Relaxed structures from a DFT study of SiClF adsorbed on Si-terminated Mo3Si(110)

They can include metastable forms and reference structures, such as a clean host or a free molecule. Learned potentials proposed many of the starting structures, and made any amorphous part.

A slab (ClFMo48Si25), relaxed in rev-vdW-DF2 with the first 32 atoms held:
75
Lattice="11.9807 0 0 -3.9936 11.2955 0 0 0 22.5" pbc="T T F"
Si 5.99 0 6
Si 9.984 1.412 6
Si 1.997 2.824 6
Si 5.99 4.236 6
Si -1.997 5.648 6
Si 1.997 7.06 6
Si 5.99 8.472 6
Si -1.997 9.884 6
Mo 0.499 0.706 6.865
Mo 3.494 0.706 6.865
Mo -0.499 3.53 6.865
Mo 8.486 3.53 6.865
Mo 4.493 6.354 6.865
Mo 7.488 6.354 6.865
Mo 0.499 9.178 6.865
Mo 3.494 9.178 6.865
Mo 7.987 0.706 7.729
Mo 5.99 2.118 7.729
Mo 3.994 3.53 7.729
Mo 1.997 4.942 7.729
Mo 0 6.354 7.729
Mo -1.997 7.766 7.729
Mo 7.987 9.178 7.729
Mo 5.99 10.589 7.729
Mo 1.498 2.118 8.594
Mo 10.483 2.118 8.594
Mo 6.489 4.942 8.594
Mo 9.485 4.942 8.594
Mo 2.496 7.766 8.594
Mo 5.491 7.766 8.594
Mo -1.498 10.589 8.594
Mo 1.498 10.589 8.594
Si 0.001 0.013 9.438
Si 3.994 1.397 9.436
Si 7.99 2.82 9.43
Si -0.007 4.225 9.429
Si 4.006 5.657 9.44
Si 7.971 7.047 9.44
Si 0.008 8.476 9.428
Si 3.983 9.882 9.445
Mo 9.412 0.627 10.328
Mo 5.455 3.439 10.317
Mo 2.565 3.615 10.319
Mo 1.44 6.268 10.317
Mo -1.439 6.439 10.316
Mo -2.562 9.089 10.312
Mo 6.524 9.276 10.323
Mo 6.562 0.779 10.355
Mo 0.008 2.13 11.145
Mo -0.029 10.565 11.13
Mo 1.99 0.706 11.152
Mo 9.986 3.536 11.151
Mo 7.987 4.941 11.164
Mo 5.988 6.348 11.161
Mo 3.99 7.76 11.168
Mo 1.991 9.159 11.154
Mo 4.416 2.048 12.064
Mo 0.454 4.876 12.102
Mo 3.548 5.001 12.117
Mo 8.445 7.708 12.11
Mo -0.457 7.826 12.104
Mo 7.54 10.675 12.096
Mo 7.624 2.255 12.211
Mo 4.422 10.477 12.19
Si 9.981 1.361 12.681
Si 2.038 2.889 12.69
Si 5.946 4.168 12.706
Si -1.952 5.712 12.685
Si 1.951 6.988 12.69
Si 6.053 8.527 12.684
Si -2.05 9.819 12.684
Si 1.92 11.288 12.681
Si 7.178 1.134 14.332
Cl 4.319 10.637 14.886
F 6.543 1.534 15.759

A slab (ClFMo48Si25), relaxed in rev-vdW-DF2 with the first 32 atoms held:
75
Lattice="11.9807 0 0 -3.9936 11.2955 0 0 0 22.5" pbc="T T F"
Si 5.99 0 6
Si 9.984 1.412 6
Si 1.997 2.824 6
Si 5.99 4.236 6
Si -1.997 5.648 6
Si 1.997 7.06 6
Si 5.99 8.472 6
Si -1.997 9.884 6
Mo 0.499 0.706 6.865
Mo 3.494 0.706 6.865
Mo -0.499 3.53 6.865
Mo 8.486 3.53 6.865
Mo 4.493 6.354 6.865
Mo 7.488 6.354 6.865
Mo 0.499 9.178 6.865
Mo 3.494 9.178 6.865
Mo 7.987 0.706 7.729
Mo 5.99 2.118 7.729
Mo 3.994 3.53 7.729
Mo 1.997 4.942 7.729
Mo 0 6.354 7.729
Mo -1.997 7.766 7.729
Mo 7.987 9.178 7.729
Mo 5.99 10.589 7.729
Mo 1.498 2.118 8.594
Mo 10.483 2.118 8.594
Mo 6.489 4.942 8.594
Mo 9.485 4.942 8.594
Mo 2.496 7.766 8.594
Mo 5.491 7.766 8.594
Mo -1.498 10.589 8.594
Mo 1.498 10.589 8.594
Si 0.004 0.017 9.438
Si 3.987 1.396 9.438
Si 8.004 2.827 9.442
Si -0.006 4.227 9.432
Si 3.999 5.661 9.428
Si 7.982 7.05 9.434
Si 0.004 8.49 9.441
Si 3.997 9.888 9.445
Mo 6.564 0.775 10.317
Mo 5.432 3.44 10.312
Mo 2.56 3.618 10.317
Mo 1.438 6.273 10.318
Mo -1.435 6.444 10.317
Mo -2.579 9.12 10.324
Mo 6.536 9.265 10.294
Mo 9.452 0.616 10.364
Mo 0.014 2.131 11.142
Mo 10 3.558 11.146
Mo 5.981 6.342 11.142
Mo 2.005 0.718 11.166
Mo 7.988 4.942 11.152
Mo 3.991 7.768 11.163
Mo 1.993 9.177 11.168
Mo -0.005 10.586 11.166
Mo 4.451 2.065 12.114
Mo 7.531 2.203 12.085
Mo 0.454 4.881 12.107
Mo 3.54 5.009 12.097
Mo 8.438 7.677 12.08
Mo -0.462 7.841 12.11
Mo 4.401 10.444 12.19
Mo 7.557 10.678 12.215
Si 6.079 8.508 12.636
Si 6.023 0.086 12.683
Si 9.931 1.458 12.713
Si 2.038 2.889 12.688
Si 5.946 4.176 12.684
Si -1.95 5.717 12.689
Si 1.946 6.997 12.687
Si -2.053 9.826 12.712
Si 6.604 11.108 14.391
Cl 4.611 10.37 14.88
F 11.049 0.35 15.842

A slab (ClFMo48Si25), relaxed in rev-vdW-DF2 with the first 32 atoms held:
75
Lattice="11.9807 0 0 -3.9936 11.2955 0 0 0 22.5" pbc="T T F"
Si 5.99 0 6
Si 9.984 1.412 6
Si 1.997 2.824 6
Si 5.99 4.236 6
Si -1.997 5.648 6
Si 1.997 7.06 6
Si 5.99 8.472 6
Si -1.997 9.884 6
Mo 0.499 0.706 6.865
Mo 3.494 0.706 6.865
Mo -0.499 3.53 6.865
Mo 8.486 3.53 6.865
Mo 4.493 6.354 6.865
Mo 7.488 6.354 6.865
Mo 0.499 9.178 6.865
Mo 3.494 9.178 6.865
Mo 7.987 0.706 7.729
Mo 5.99 2.118 7.729
Mo 3.994 3.53 7.729
Mo 1.997 4.942 7.729
Mo 0 6.354 7.729
Mo -1.997 7.766 7.729
Mo 7.987 9.178 7.729
Mo 5.99 10.589 7.729
Mo 1.498 2.118 8.594
Mo 10.483 2.118 8.594
Mo 6.489 4.942 8.594
Mo 9.485 4.942 8.594
Mo 2.496 7.766 8.594
Mo 5.491 7.766 8.594
Mo -1.498 10.589 8.594
Mo 1.498 10.589 8.594
Si 0.007 0.015 9.437
Si 3.984 1.397 9.434
Si 7.996 2.832 9.431
Si -0.016 4.229 9.445
Si 4.003 5.66 9.434
Si 7.982 7.054 9.438
Si 0.003 8.475 9.441
Si 3.99 9.868 9.441
Mo 9.425 0.618 10.319
Mo 6.551 0.788 10.317
Mo 5.426 3.438 10.318
Mo 2.554 3.616 10.316
Mo 1.44 6.265 10.315
Mo -2.555 9.108 10.298
Mo 6.565 9.241 10.319
Mo -1.475 6.438 10.351
Mo 7.971 4.923 11.134
Mo 2.002 0.711 11.161
Mo 0.001 2.124 11.161
Mo 9.972 3.517 11.159
Mo 5.984 6.341 11.158
Mo 3.997 7.764 11.165
Mo 2.005 9.181 11.158
Mo 0.002 10.596 11.16
Mo 4.448 2.052 12.104
Mo 7.532 2.179 12.11
Mo 0.468 4.886 12.113
Mo 3.54 5.002 12.109
Mo -0.421 7.879 12.058
Mo 4.458 10.522 12.113
Mo 7.545 10.671 12.08
Mo 8.396 7.649 12.188
Si 6.043 0.064 12.686
Si 9.942 1.346 12.689
Si 2.042 2.89 12.689
Si 5.953 4.174 12.688
Si -1.936 5.658 12.727
Si 1.954 6.998 12.688
Si 6.044 8.535 12.702
Si -2.062 9.798 12.677
Si 8.797 7.027 14.492
F -2.126 7.617 15.556
Cl 7.647 5.766 15.678

A slab (ClFMo48Si25), relaxed in rev-vdW-DF2 with the first 32 atoms held:
75
Lattice="11.9807 0 0 -3.9936 11.2955 0 0 0 22.5" pbc="T T F"
Si 5.99 0 6
Si 9.984 1.412 6
Si 1.997 2.824 6
Si 5.99 4.236 6
Si -1.997 5.648 6
Si 1.997 7.06 6
Si 5.99 8.472 6
Si -1.997 9.884 6
Mo 0.499 0.706 6.865
Mo 3.494 0.706 6.865
Mo -0.499 3.53 6.865
Mo 8.486 3.53 6.865
Mo 4.493 6.354 6.865
Mo 7.488 6.354 6.865
Mo 0.499 9.178 6.865
Mo 3.494 9.178 6.865
Mo 7.987 0.706 7.729
Mo 5.99 2.118 7.729
Mo 3.994 3.53 7.729
Mo 1.997 4.942 7.729
Mo 0 6.354 7.729
Mo -1.997 7.766 7.729
Mo 7.987 9.178 7.729
Mo 5.99 10.589 7.729
Mo 1.498 2.118 8.594
Mo 10.483 2.118 8.594
Mo 6.489 4.942 8.594
Mo 9.485 4.942 8.594
Mo 2.496 7.766 8.594
Mo 5.491 7.766 8.594
Mo -1.498 10.589 8.594
Mo 1.498 10.589 8.594
Si 0.002 0.003 9.441
Si 3.983 1.398 9.434
Si 7.995 2.837 9.434
Si -0.014 4.228 9.441
Si 3.998 5.659 9.431
Si 7.984 7.053 9.438
Si 0.012 8.483 9.437
Si 3.993 9.866 9.445
Mo 9.42 0.622 10.315
Mo 6.551 0.789 10.316
Mo 5.427 3.438 10.318
Mo 2.553 3.615 10.317
Mo 1.435 6.268 10.319
Mo -1.463 6.446 10.319
Mo -2.542 9.098 10.299
Mo 6.561 9.228 10.35
Mo 5.979 6.332 11.134
Mo 2.002 0.71 11.159
Mo 0.001 2.127 11.158
Mo 9.982 3.533 11.165
Mo 7.977 4.932 11.158
Mo 3.985 7.75 11.159
Mo 2.002 9.181 11.161
Mo 0.003 10.597 11.16
Mo 4.446 2.054 12.104
Mo 7.529 2.181 12.108
Mo 0.447 4.886 12.113
Mo 3.537 5.004 12.11
Mo -0.442 7.847 12.08
Mo 4.451 10.542 12.113
Mo 7.569 10.701 12.057
Mo 8.406 7.643 12.189
Si 6.038 0.065 12.689
Si 9.94 1.351 12.688
Si 2.039 2.894 12.686
Si 5.945 4.18 12.688
Si -1.955 5.719 12.702
Si 1.949 6.999 12.689
Si 5.98 8.531 12.727
Si -2.055 9.795 12.676
Si 7.689 7.819 14.492
F 7.885 9.02 15.551
Cl 6.897 6.313 15.688

A slab (ClFMo48Si25), relaxed in rev-vdW-DF2 with the first 32 atoms held:
75
Lattice="11.9807 0 0 -3.9936 11.2955 0 0 0 22.5" pbc="T T F"
Si 5.99 0 6
Si 9.984 1.412 6
Si 1.997 2.824 6
Si 5.99 4.236 6
Si -1.997 5.648 6
Si 1.997 7.06 6
Si 5.99 8.472 6
Si -1.997 9.884 6
Mo 0.499 0.706 6.865
Mo 3.494 0.706 6.865
Mo -0.499 3.53 6.865
Mo 8.486 3.53 6.865
Mo 4.493 6.354 6.865
Mo 7.488 6.354 6.865
Mo 0.499 9.178 6.865
Mo 3.494 9.178 6.865
Mo 7.987 0.706 7.729
Mo 5.99 2.118 7.729
Mo 3.994 3.53 7.729
Mo 1.997 4.942 7.729
Mo 0 6.354 7.729
Mo -1.997 7.766 7.729
Mo 7.987 9.178 7.729
Mo 5.99 10.589 7.729
Mo 1.498 2.118 8.594
Mo 10.483 2.118 8.594
Mo 6.489 4.942 8.594
Mo 9.485 4.942 8.594
Mo 2.496 7.766 8.594
Mo 5.491 7.766 8.594
Mo -1.498 10.589 8.594
Mo 1.498 10.589 8.594
Si 3.981 1.397 9.435
Si 7.991 2.84 9.434
Si -0.001 4.225 9.439
Si 3.998 5.648 9.439
Si 7.977 7.05 9.432
Si 0.009 8.48 9.435
Si 3.985 9.87 9.433
Si 7.983 11.291 9.447
Mo 9.416 0.634 10.307
Mo 6.549 0.794 10.314
Mo 5.42 3.448 10.308
Mo 2.562 3.606 10.329
Mo 1.458 6.266 10.336
Mo -1.44 6.439 10.313
Mo -2.55 9.091 10.31
Mo 6.524 9.237 10.374
Mo 5.987 6.328 11.129
Mo 3.976 7.75 11.147
Mo 1.991 9.205 11.13
Mo 1.995 0.705 11.159
Mo 0 2.116 11.16
Mo 9.982 3.524 11.156
Mo 7.993 4.94 11.152
Mo -0.008 10.594 11.157
Mo 4.451 2.045 12.096
Mo 7.539 2.171 12.108
Mo 0.429 4.839 12.084
Mo 8.452 7.696 12.093
Mo -0.483 7.838 12.104
Mo 4.454 10.543 12.075
Mo 7.554 10.689 12.079
Mo 3.577 5.018 12.156
Si 6.037 0.063 12.687
Si 9.941 1.347 12.693
Si 2.053 2.892 12.698
Si 5.975 4.141 12.662
Si -1.953 5.706 12.686
Si 1.858 7.001 12.689
Si -2.05 9.823 12.691
Si 6.106 8.516 12.814
Si 4.083 7.726 13.707
Cl 4.187 5.87 14.808
F 3.516 8.716 14.863
